Relaxed surfaces of Ag2GaBO4 (I-4)

Miller indices refer to the conventional cell with roughly a = 4.9 Å, c = 7.6 Å. A slab's termination, or an adsorbate's site, needn't be the most stable one. Unless it was free, the lattice is the bulk crystal's, which may come from another functional.

A (101) slab (12 Ag, 6 B, 6 Ga and 24 O atoms), relaxed in r2SCAN with the first 24 atoms held:
48
Lattice="-7.3414 4.4807 0 -7.3414 -4.4807 0 0 0 21.6413" pbc="T T F"
Ga -12.236 -1.337 8.056
Ga -7.341 -1.337 8.056
Ga -2.447 -1.337 8.056
O -13.627 -0.124 8.1
O -8.732 -0.124 8.1
O -3.838 -0.124 8.1
O -7.966 -2.967 8.653
O -10.414 1.513 8.653
O -5.519 1.513 8.653
B -7.341 -4.245 9.081
O -10.845 -0.807 9.147
O -5.951 -0.807 9.147
B -9.789 0.236 9.081
B -4.894 0.236 9.081
O -8.398 3.674 9.147
Ag -9.789 -2.673 10.106
Ag -4.894 -2.673 10.106
Ag -7.341 1.808 10.106
O -14.058 0.36 10.422
O -9.164 0.36 10.422
O -4.269 0.36 10.422
Ag -12.236 -1.101 11.131
Ag -7.341 -1.101 11.131
Ag -2.447 -1.101 11.131
Ag -10.12 0.134 6.191
Ag -5.218 0.202 6.179
Ag -0.317 0.156 6.183
O -11.556 -1.609 6.36
O -6.637 -1.558 6.364
O -9.101 2.909 6.36
Ag -9.808 -2.785 7.083
Ag -4.912 -2.761 7.079
Ag -7.373 1.709 7.078
Ga -7.241 -4.113 12.238
Ga -9.688 0.368 12.238
Ga -4.794 0.368 12.237
O -8.417 -2.711 12.44
O -10.864 1.769 12.441
O -5.97 1.769 12.442
B -9.772 -2.562 12.719
B -4.877 -2.562 12.719
O -10.328 -1.294 12.667
O -5.433 -1.294 12.669
B -7.324 1.919 12.719
O -7.88 3.187 12.668
O -12.972 0.81 12.958
O -8.078 0.809 12.958
O -3.183 0.809 12.959

A (101) slab (12 Ag, 6 B, 6 Ga and 24 O atoms), relaxed in r2SCAN with the first 15 atoms held:
48
Lattice="-7.3414 4.4807 0 -7.3414 -4.4807 0 0 0 21.6413" pbc="T T F"
Ag -10.12 0.134 6.192
Ag -5.218 0.202 6.181
Ag -0.317 0.156 6.185
O -11.556 -1.609 6.361
O -6.637 -1.558 6.366
O -9.101 2.909 6.362
Ag -9.808 -2.785 7.084
Ag -4.912 -2.761 7.081
Ag -7.373 1.709 7.079
Ga -12.236 -1.337 8.057
Ga -7.341 -1.337 8.057
Ga -2.447 -1.337 8.057
O -13.627 -0.124 8.101
O -8.732 -0.124 8.101
O -3.838 -0.124 8.101
O -8.016 -2.993 8.598
O -10.465 1.486 8.595
O -5.568 1.489 8.608
B -7.345 -4.255 9.105
B -9.793 0.226 9.104
B -4.897 0.225 9.108
O -10.853 -0.812 9.206
O -5.96 -0.81 9.212
O -8.407 3.671 9.21
Ag -9.764 -2.747 10.069
Ag -4.869 -2.745 10.068
Ag -7.319 1.732 10.065
O -6.74 -4.04 10.413
O -9.191 0.442 10.412
O -4.289 0.435 10.417
Ag -12.102 -0.996 11.186
Ag -7.205 -0.996 11.187
Ag -2.313 -0.997 11.186
Ga -7.164 -4.016 12.247
Ga -9.612 0.465 12.247
Ga -4.716 0.464 12.25
O -8.298 -2.585 12.472
O -10.746 1.895 12.476
O -5.85 1.895 12.475
B -9.657 -2.45 12.724
B -4.763 -2.45 12.726
O -10.217 -1.189 12.737
O -5.322 -1.189 12.743
B -7.208 2.03 12.722
O -7.769 3.291 12.737
O -12.854 0.9 12.885
O -7.959 0.9 12.882
O -3.065 0.901 12.888

A (101) slab with CO added as an adsorbate (12 Ag, 6 B, 1 C, 6 Ga and 25 O atoms), relaxed in r2SCAN with the first 18 atoms held:
50
Lattice="-7.3414 4.4807 0 -7.3414 -4.4807 0 0 0 21.6413" pbc="T T F"
O -12.972 0.81 6.181
O -8.078 0.809 6.182
O -3.183 0.809 6.181
B -9.772 -2.562 6.421
B -4.877 -2.562 6.421
B -7.324 1.919 6.421
O -10.328 -1.294 6.473
O -5.433 -1.294 6.471
O -7.88 3.187 6.472
O -8.417 -2.711 6.7
O -10.864 1.769 6.699
O -5.97 1.769 6.698
Ga -7.241 -4.113 6.902
Ga -9.688 0.368 6.902
Ga -4.794 0.368 6.903
Ag -12.236 -1.101 8.009
Ag -7.341 -1.101 8.009
Ag -2.447 -1.101 8.009
O -14.028 0.318 8.707
O -4.317 0.385 8.729
O -9.284 0.442 8.773
Ag -4.855 -2.766 9.095
Ag -7.384 1.691 9.108
Ag -9.89 -2.738 9.175
O -6.053 -0.827 9.859
O -8.462 3.656 9.877
B -7.369 -4.291 9.999
B -4.997 0.212 10.017
O -10.872 -0.765 10.111
B -9.824 0.275 10.113
O -8.031 -3.01 10.378
O -5.634 1.472 10.486
O -10.407 1.55 10.675
Ga -7.378 -1.417 11.005
Ga -2.496 -1.17 11.046
Ga -12.318 -1.401 11.122
O -13.749 -0.226 11.063
O -4.065 -0.222 11.074
O -8.671 -0.058 11.098
Ag -4.858 -2.923 12.03
Ag -7.775 1.851 12.459
O -6.696 -1.822 12.686
O -1.899 -0.909 12.786
Ag -9.964 -0.528 12.831
O -11.773 -1.692 12.885
Ag -7.735 -3.777 12.955
Ag -5.655 0.113 12.971
Ag -3.079 1.084 12.981
C -6.348 1.791 14.114
O -6.242 2.183 15.18

A (101) slab with CO added as an adsorbate (12 Ag, 6 B, 1 C, 6 Ga and 25 O atoms), relaxed in r2SCAN with the first 18 atoms held:
50
Lattice="-7.3414 4.4807 0 -7.3414 -4.4807 0 0 0 21.6413" pbc="T T F"
O -12.972 0.81 6.181
O -8.078 0.809 6.182
O -3.183 0.809 6.181
B -9.772 -2.562 6.421
B -4.877 -2.562 6.421
B -7.324 1.919 6.421
O -10.328 -1.294 6.473
O -5.433 -1.294 6.471
O -7.88 3.187 6.472
O -8.417 -2.711 6.7
O -10.864 1.769 6.699
O -5.97 1.769 6.698
Ga -7.241 -4.113 6.902
Ga -9.688 0.368 6.902
Ga -4.794 0.368 6.903
Ag -12.236 -1.101 8.009
Ag -7.341 -1.101 8.009
Ag -2.447 -1.101 8.009
O -14.022 0.331 8.702
O -4.393 0.435 8.746
O -9.23 0.442 8.762
Ag -4.831 -2.779 9.096
Ag -7.279 1.65 9.054
Ag -9.849 -2.838 9.201
O -6.05 -0.871 9.924
O -10.893 -0.806 9.946
O -8.4 3.571 9.851
B -7.333 -4.343 9.995
B -9.807 0.19 10.084
B -4.985 0.154 10.054
O -8.015 -3.098 10.431
O -5.617 1.404 10.651
O -10.412 1.468 10.675
Ga -7.419 -1.473 11.045
Ga -2.418 -1.282 11.048
O -13.683 -0.281 11.041
O -3.959 -0.277 11.014
Ga -12.211 -1.414 11.095
O -8.78 -0.231 11.088
Ag -4.889 -2.897 12.027
Ag -7.561 1.773 12.06
O -6.744 -1.824 12.751
O -11.469 -1.604 12.768
O -1.787 -1.018 12.765
Ag -2.933 1.094 12.849
Ag -5.447 -0.03 12.907
Ag -7.629 -3.889 12.98
Ag -10.025 -0.099 13.18
C -9.253 1.149 14.538
O -8.864 1.757 15.408

A (101) slab with CO added as an adsorbate (12 Ag, 6 B, 1 C, 6 Ga and 25 O atoms), relaxed in r2SCAN with the first 18 atoms held:
50
Lattice="-7.3414 4.4807 0 -7.3414 -4.4807 0 0 0 21.6413" pbc="T T F"
O -12.972 0.81 6.181
O -8.078 0.809 6.182
O -3.183 0.809 6.181
B -9.772 -2.562 6.421
B -4.877 -2.562 6.421
B -7.324 1.919 6.421
O -10.328 -1.294 6.473
O -5.433 -1.294 6.471
O -7.88 3.187 6.472
O -8.417 -2.711 6.7
O -10.864 1.769 6.699
O -5.97 1.769 6.698
Ga -7.241 -4.113 6.902
Ga -9.688 0.368 6.902
Ga -4.794 0.368 6.903
Ag -12.236 -1.101 8.009
Ag -7.341 -1.101 8.009
Ag -2.447 -1.101 8.009
O -14.028 0.32 8.707
O -4.321 0.386 8.732
O -9.289 0.435 8.777
Ag -4.855 -2.763 9.093
Ag -7.388 1.69 9.101
Ag -9.902 -2.731 9.176
O -6.053 -0.829 9.864
O -8.459 3.655 9.877
B -7.37 -4.288 9.998
B -5.002 0.216 10.023
O -10.887 -0.759 10.12
B -9.836 0.275 10.114
O -8.038 -3.009 10.373
O -5.645 1.472 10.486
O -10.402 1.553 10.677
Ga -7.38 -1.423 11.003
Ga -2.497 -1.16 11.043
Ga -12.337 -1.403 11.127
O -13.75 -0.212 11.066
O -4.067 -0.217 11.08
O -8.681 -0.069 11.105
Ag -4.862 -2.924 12.021
Ag -7.855 1.769 12.455
O -6.705 -1.824 12.686
O -1.902 -0.917 12.787
Ag -9.969 -0.549 12.839
O -11.791 -1.689 12.89
Ag -7.761 -3.771 12.952
Ag -5.704 0.117 13.007
Ag -3.107 1.069 12.98
C -6.397 1.842 14.08
O -6.319 2.277 15.132

A (101) slab (12 Ag, 6 B, 6 Ga and 24 O atoms), relaxed in r2SCAN with the first 18 atoms held:
48
Lattice="-7.3414 4.4807 0 -7.3414 -4.4807 0 0 0 21.6413" pbc="T T F"
O -12.972 0.81 6.181
O -8.078 0.809 6.182
O -3.183 0.809 6.181
B -9.772 -2.562 6.421
B -4.877 -2.562 6.421
B -7.324 1.919 6.421
O -10.328 -1.294 6.473
O -5.433 -1.294 6.471
O -7.88 3.187 6.472
O -8.417 -2.711 6.7
O -10.864 1.769 6.699
O -5.97 1.769 6.698
Ga -7.241 -4.113 6.902
Ga -9.688 0.368 6.902
Ga -4.794 0.368 6.903
Ag -12.236 -1.101 8.009
Ag -7.341 -1.101 8.009
Ag -2.447 -1.101 8.009
O -14.014 0.331 8.712
O -4.311 0.408 8.711
O -9.312 0.417 8.791
Ag -4.815 -2.792 9.095
Ag -7.406 1.678 9.057
Ag -9.86 -2.749 9.212
O -6.02 -0.86 9.843
O -8.437 3.661 9.867
B -7.344 -4.289 10.007
B -4.976 0.191 9.996
O -10.901 -0.784 10.147
B -9.84 0.247 10.143
O -7.988 -3.01 10.423
O -5.665 1.442 10.457
O -10.402 1.535 10.708
Ga -7.343 -1.395 11.021
O -4.011 -0.204 11.023
Ga -2.466 -1.172 11.051
O -13.721 -0.236 11.078
O -8.711 -0.125 11.119
Ga -4.989 3.023 11.142
Ag -4.869 -2.816 12.026
Ag -7.703 1.884 12.121
O -6.656 -1.644 12.732
O -1.8 -0.898 12.769
Ag -10.008 -0.736 12.826
O -4.538 2.514 12.891
Ag -7.621 -3.724 12.968
Ag -5.612 0.31 12.959
Ag -2.974 0.984 13.033

A (101) slab with H2O added as an adsorbate (12 Ag, 6 B, 6 Ga, 2 H and 25 O atoms), relaxed in r2SCAN with the first 15 atoms held:
51
Lattice="-7.3414 4.4807 0 -7.3414 -4.4807 0 0 0 21.6413" pbc="T T F"
Ag -10.12 0.134 6.192
Ag -5.218 0.202 6.181
Ag -0.317 0.156 6.185
O -11.556 -1.609 6.361
O -6.637 -1.558 6.366
O -9.101 2.909 6.362
Ag -9.808 -2.785 7.084
Ag -4.912 -2.761 7.081
Ag -7.373 1.709 7.079
Ga -12.236 -1.337 8.057
Ga -7.341 -1.337 8.057
Ga -2.447 -1.337 8.057
O -13.627 -0.124 8.101
O -8.732 -0.124 8.101
O -3.838 -0.124 8.101
O -8.008 -2.994 8.589
O -10.478 1.483 8.577
O -5.552 1.488 8.631
B -7.344 -4.255 9.117
B -9.805 0.226 9.096
B -4.892 0.221 9.114
O -10.857 -0.811 9.209
O -5.951 -0.814 9.207
O -8.407 3.671 9.197
Ag -9.775 -2.739 10.038
Ag -7.321 1.737 10.032
Ag -4.892 -2.773 10.067
O -6.755 -4.045 10.433
O -4.289 0.414 10.447
O -9.21 0.468 10.401
Ag -2.462 -1.073 11.081
Ag -12.224 -1.011 11.177
Ag -7.186 -0.981 11.156
O -8.451 -2.605 12.201
Ga -9.66 0.444 12.214
Ga -7.269 -4.054 12.32
Ga -4.727 0.431 12.29
O -7.858 3.158 12.448
O -5.885 1.833 12.526
O -10.81 1.85 12.496
B -7.261 1.931 12.649
B -4.826 -2.483 12.749
B -9.751 -2.445 12.661
O -10.308 -1.192 12.718
O -5.358 -1.208 12.799
O -8.003 0.808 12.892
O -12.944 0.891 12.915
O -3.111 0.91 13.027
H -1.583 0.308 14.353
O -0.619 0.375 14.459
H -7.796 -3.271 14.911

A (101) slab with H2O added as an adsorbate (12 Ag, 6 B, 6 Ga, 2 H and 25 O atoms), relaxed in r2SCAN with the first 18 atoms held:
51
Lattice="-7.3414 4.4807 0 -7.3414 -4.4807 0 0 0 21.6413" pbc="T T F"
O -12.972 0.81 6.181
O -8.078 0.809 6.182
O -3.183 0.809 6.181
B -9.772 -2.562 6.421
B -4.877 -2.562 6.421
B -7.324 1.919 6.421
O -10.328 -1.294 6.473
O -5.433 -1.294 6.471
O -7.88 3.187 6.472
O -8.417 -2.711 6.7
O -10.864 1.769 6.699
O -5.97 1.769 6.698
Ga -7.241 -4.113 6.902
Ga -9.688 0.368 6.902
Ga -4.794 0.368 6.903
Ag -12.236 -1.101 8.009
Ag -7.341 -1.101 8.009
Ag -2.447 -1.101 8.009
O -14.029 0.349 8.722
O -4.303 0.388 8.71
O -9.298 0.419 8.781
Ag -7.406 1.69 9.017
Ag -4.849 -2.777 9.135
Ag -9.858 -2.734 9.207
O -6.045 -0.826 9.859
O -8.441 3.674 9.882
B -7.351 -4.27 10.021
B -4.986 0.209 9.993
O -10.908 -0.768 10.116
B -9.837 0.257 10.136
O -5.651 1.484 10.413
O -7.995 -2.998 10.453
O -10.419 1.552 10.674
Ga -7.368 -1.364 11.042
Ga -2.499 -1.169 11.018
O -4.027 -0.178 11.034
Ga -12.312 -1.427 11.133
O -13.728 -0.226 11.09
O -8.748 -0.118 11.119
Ag -7.645 1.877 11.953
Ag -4.874 -2.809 12.131
O -6.684 -1.587 12.755
O -1.832 -0.895 12.761
Ag -2.939 1.105 12.936
O -4.561 2.534 12.877
Ag -7.594 -3.713 12.968
Ag -10.101 -0.501 12.978
Ag -5.598 0.345 12.979
H -9.791 2.503 13.582
O -10.262 1.659 13.965
H -10.487 1.83 14.884

A (101) slab with H2O added as an adsorbate (12 Ag, 6 B, 6 Ga, 2 H and 25 O atoms), relaxed in r2SCAN with the first 18 atoms held:
51
Lattice="-7.3414 4.4807 0 -7.3414 -4.4807 0 0 0 21.6413" pbc="T T F"
O -12.972 0.81 6.181
O -8.078 0.809 6.182
O -3.183 0.809 6.181
B -9.772 -2.562 6.421
B -4.877 -2.562 6.421
B -7.324 1.919 6.421
O -10.328 -1.294 6.473
O -5.433 -1.294 6.471
O -7.88 3.187 6.472
O -8.417 -2.711 6.7
O -10.864 1.769 6.699
O -5.97 1.769 6.698
Ga -7.241 -4.113 6.902
Ga -9.688 0.368 6.902
Ga -4.794 0.368 6.903
Ag -12.236 -1.101 8.009
Ag -7.341 -1.101 8.009
Ag -2.447 -1.101 8.009
O -9.235 0.37 8.746
O -4.273 0.376 8.71
O -6.786 -4.08 8.754
Ag -7.413 1.71 9.047
Ag -9.746 -2.744 9.066
Ag -4.868 -2.881 9.221
O -5.971 -0.883 9.87
O -8.512 3.69 9.927
O -10.886 -0.855 9.988
B -4.939 0.181 9.995
B -7.391 -4.319 10.064
B -9.811 0.192 10.104
O -5.641 1.437 10.414
O -7.972 -3.02 10.639
O -10.436 1.443 10.616
Ga -12.3 -1.427 11.019
Ga -2.561 -1.332 11.022
Ga -7.284 -1.33 11.071
O -13.743 -0.307 11.06
O -8.774 -0.238 11.072
O -3.957 -0.161 11.055
Ag -9.784 -2.798 11.999
Ag -7.669 1.572 11.96
O -4.392 2.529 12.725
O -9.025 3.307 12.719
O -6.737 -1.27 12.841
Ag -7.26 -3.913 12.982
Ag -5.356 0.529 12.989
H -9.519 2.867 13.441
Ag -5.061 -2.191 13.553
Ag -11.042 -0.206 13.578
O -10.545 1.684 14.368
H -10.597 1.665 15.327

A (101) slab with H2O added as an adsorbate (12 Ag, 6 B, 6 Ga, 2 H and 25 O atoms), relaxed in r2SCAN with the first 18 atoms held:
51
Lattice="-7.3414 4.4807 0 -7.3414 -4.4807 0 0 0 21.6413" pbc="T T F"
O -12.972 0.81 6.181
O -8.078 0.809 6.182
O -3.183 0.809 6.181
B -9.772 -2.562 6.421
B -4.877 -2.562 6.421
B -7.324 1.919 6.421
O -10.328 -1.294 6.473
O -5.433 -1.294 6.471
O -7.88 3.187 6.472
O -8.417 -2.711 6.7
O -10.864 1.769 6.699
O -5.97 1.769 6.698
Ga -7.241 -4.113 6.902
Ga -9.688 0.368 6.902
Ga -4.794 0.368 6.903
Ag -12.236 -1.101 8.009
Ag -7.341 -1.101 8.009
Ag -2.447 -1.101 8.009
O -14.036 0.321 8.71
O -4.366 0.425 8.736
O -9.246 0.436 8.75
Ag -4.82 -2.81 9.122
Ag -7.302 1.627 9.053
Ag -9.836 -2.815 9.192
O -5.998 -0.89 9.934
O -8.383 3.545 9.892
B -7.334 -4.348 10.013
O -10.91 -0.805 9.954
B -4.954 0.155 10.044
B -9.785 0.16 10.09
O -8.024 -3.114 10.446
O -5.604 1.418 10.606
O -10.384 1.454 10.697
Ga -7.388 -1.49 11.032
Ga -2.434 -1.31 11.004
O -8.765 -0.29 11.033
O -3.907 -0.22 11.004
Ga -12.228 -1.4 11.103
O -13.687 -0.262 11.056
Ag -12.197 1.42 12.114
Ag -7.198 1.354 12.147
O -6.73 -1.862 12.74
O -11.613 -1.54 12.836
O -1.984 -0.821 12.796
Ag -3.001 1.26 12.915
Ag -7.639 -3.843 12.984
Ag -5.144 -0.386 13.013
Ag -10.088 -0.156 13.252
H -9.146 2.866 13.38
O -8.668 1.367 13.769
H -8.266 1.217 14.628

A (101) slab (12 Ag, 6 B, 6 Ga and 24 O atoms), relaxed in r2SCAN with the first 18 atoms held:
48
Lattice="-7.3414 4.4807 0 -7.3414 -4.4807 0 0 0 21.6413" pbc="T T F"
O -12.972 0.81 6.181
O -8.078 0.809 6.182
O -3.183 0.809 6.181
B -9.772 -2.562 6.421
B -4.877 -2.562 6.421
B -7.324 1.919 6.421
O -10.328 -1.294 6.473
O -5.433 -1.294 6.471
O -7.88 3.187 6.472
O -8.417 -2.711 6.7
O -10.864 1.769 6.699
O -5.97 1.769 6.698
Ga -7.241 -4.113 6.902
Ga -9.688 0.368 6.902
Ga -4.794 0.368 6.903
Ag -12.236 -1.101 8.009
Ag -7.341 -1.101 8.009
Ag -2.447 -1.101 8.009
O -4.245 0.324 8.709
O -9.177 0.376 8.706
O -6.906 -4.035 8.8
Ag -9.677 -2.811 9.07
Ag -4.986 -2.835 9.123
Ag -7.444 1.751 9.189
O -10.873 -0.891 9.838
O -5.984 -0.837 9.913
B -9.829 0.171 9.998
B -4.926 0.206 10.002
O -8.512 3.72 10.137
B -7.41 -4.224 10.17
O -10.536 1.41 10.442
O -5.583 1.483 10.377
O -7.96 -2.939 10.768
Ga -12.284 -1.364 10.922
O -8.864 -0.22 11.032
Ga -2.621 -1.436 11.057
Ga -7.308 -1.209 11.129
O -13.679 -0.18 11.097
O -3.943 -0.151 11.07
Ag -9.871 -2.784 11.969
O -11.687 -1.591 12.686
Ag -10.98 0.487 12.794
Ag -7.563 3.52 12.764
O -6.764 -0.729 12.872
O -9.775 2.609 12.906
Ag -5.603 1.147 12.988
Ag -4.681 -1.447 13.146
Ag -8.32 0.902 13.095
